Relaxed structures: Zn0.6875Cd0.3125Se/Zn0.8125Cd0.1875S0.25Se0.75 on Zn0.75Cd0.25Se(001)

Each layer is strained to the substrate's lattice, and an alloy is one quasirandom cell.

Bulk Zn0.8125Cd0.1875S0.25Se0.75, strained in its (001) plane (3 Cd, 4 S, 12 Se and 13 Zn atoms), relaxed in r2SCAN+rVV10:
32
Lattice="8.1515 0 0 0 8.1515 0 0 0 11.0758" pbc="T T T"
Zn 3.982 0.017 0.728
Zn 3.975 4.07 0.719
Zn 0.101 4.137 0.766
Zn 0.095 8.103 0.777
Se 6.104 4.18 1.98
Se 6.104 8.052 1.98
S 2.048 4.08 2.097
S 2.049 8.148 2.098
Zn 2.045 6.113 3.338
Zn 2.038 2.038 3.368
Zn 6.107 6.122 3.439
Cd 6.119 2.035 3.48
Se 0.027 6.12 4.764
Se 4.048 6.118 4.762
Se 0.141 2.02 4.927
Se 3.939 2.024 4.922
Zn 0.025 4.121 6.194
Zn 4.054 4.128 6.187
Zn 0.084 8.09 6.247
Zn 3.993 8.085 6.224
Se 6.109 4.167 7.54
S 2.048 8.028 7.547
Se 6.105 8.062 7.529
Se 2.045 4.185 7.568
Cd 2.091 1.972 8.976
Zn 6.107 6.123 9.03
Zn 2.045 6.178 8.966
Cd 6.05 2.034 9.086
Se 0.04 6.128 10.381
Se 4.036 6.127 10.393
Se 0.037 2.037 10.59
S 4.028 2.036 10.61

A superlattice of the two layers (10 Cd, 6 S, 42 Se and 38 Zn atoms), relaxed in r2SCAN:
96
Lattice="8.1515 0 0 0 8.1515 0 0 0 34.1104" pbc="T T T"
Zn 0.035 8.124 0.749
Zn 0.032 4.106 0.8
Zn 4.047 4.103 0.818
Cd 4.061 8.132 0.793
Se 2.034 4.107 2.247
Se 6.122 4.095 2.193
Se 6.248 8.143 2.245
Se 1.917 8.134 2.291
Zn 2.001 2.046 3.609
Zn 6.16 2.048 3.593
Zn 6.163 6.116 3.646
Zn 2.004 6.118 3.667
Se 4.08 1.947 4.916
Se 0.004 2.055 5.046
Se 4.076 6.22 4.978
Se 0.015 6.106 5.107
Zn 0.023 0.03 6.469
Zn 4.054 0.035 6.451
Zn 0.023 4.054 6.469
Cd 4.043 4.059 6.478
Se 6.111 0.01 7.809
Se 2.039 0.116 7.917
Se 6.23 4.077 7.907
Se 1.912 3.974 8.016
Zn 1.984 2.029 9.507
Cd 6.156 2.017 9.513
Cd 1.992 6.146 9.496
Cd 6.172 6.144 9.5
Se 3.967 2.137 10.96
Se 0.097 2.008 11.112
Se 4.084 6.008 11.075
Se 0.002 6.135 11.227
Cd 4.079 0.032 12.527
Zn 0.006 4.044 12.53
Zn 4.063 4.041 12.516
Zn 0.015 0.025 12.583
Se 6.107 4.043 13.933
Se 2.04 4.05 13.928
Se 1.953 0.011 14.055
Se 6.211 0.016 14.062
Zn 2.025 6.073 15.329
Zn 2.02 2.065 15.389
Zn 6.13 2.064 15.422
Zn 6.127 6.075 15.372
Se 4.043 6.094 16.722
Se 4.054 2.042 16.774
Se 0.02 2.058 16.809
Se 0.034 6.078 16.753
Zn 0.092 8.125 18.132
Zn 3.984 8.126 18.124
Zn 0.086 4.089 18.189
Zn 3.988 4.086 18.158
Se 6.106 4.16 19.433
Se 6.113 8.052 19.382
S 2.044 4.062 19.519
S 2.039 8.15 19.489
Zn 2.041 2.024 20.797
Zn 2.035 6.113 20.762
Cd 6.114 2.01 20.928
Zn 6.117 6.127 20.867
Se 0.029 6.117 22.209
Se 4.047 6.123 22.192
Se 0.144 2.014 22.37
Se 3.933 2.017 22.368
Zn 0.026 4.114 23.649
Zn 4.052 4.13 23.63
Zn 0.086 8.086 23.699
Zn 3.992 8.08 23.681
Se 2.048 4.183 25.033
Se 6.105 4.165 25.003
S 2.049 8.031 25.01
Se 6.103 8.063 24.99
Zn 2.049 6.182 26.437
Cd 2.093 1.971 26.461
Zn 6.102 6.126 26.503
Cd 6.044 2.031 26.566
Se 0.04 6.143 27.854
Se 4.034 6.138 27.882
Se 0.034 2.02 28.08
S 4.027 2.029 28.114
Zn 3.984 0.013 29.335
Zn 0.1 4.143 29.3
Zn 3.969 4.077 29.29
Zn 0.088 8.093 29.374
Se 6.118 4.199 30.526
Se 6.104 8.036 30.611
S 2.026 4.097 30.658
S 2.043 8.142 30.716
Zn 2.014 2.068 31.947
Cd 6.141 2.073 32.045
Zn 2.032 6.095 31.973
Zn 6.127 6.082 32.066
Se 4.057 6.004 33.375
Se 0.026 6.101 33.44
Se 0.134 2.052 33.542
Se 3.944 2.157 33.455
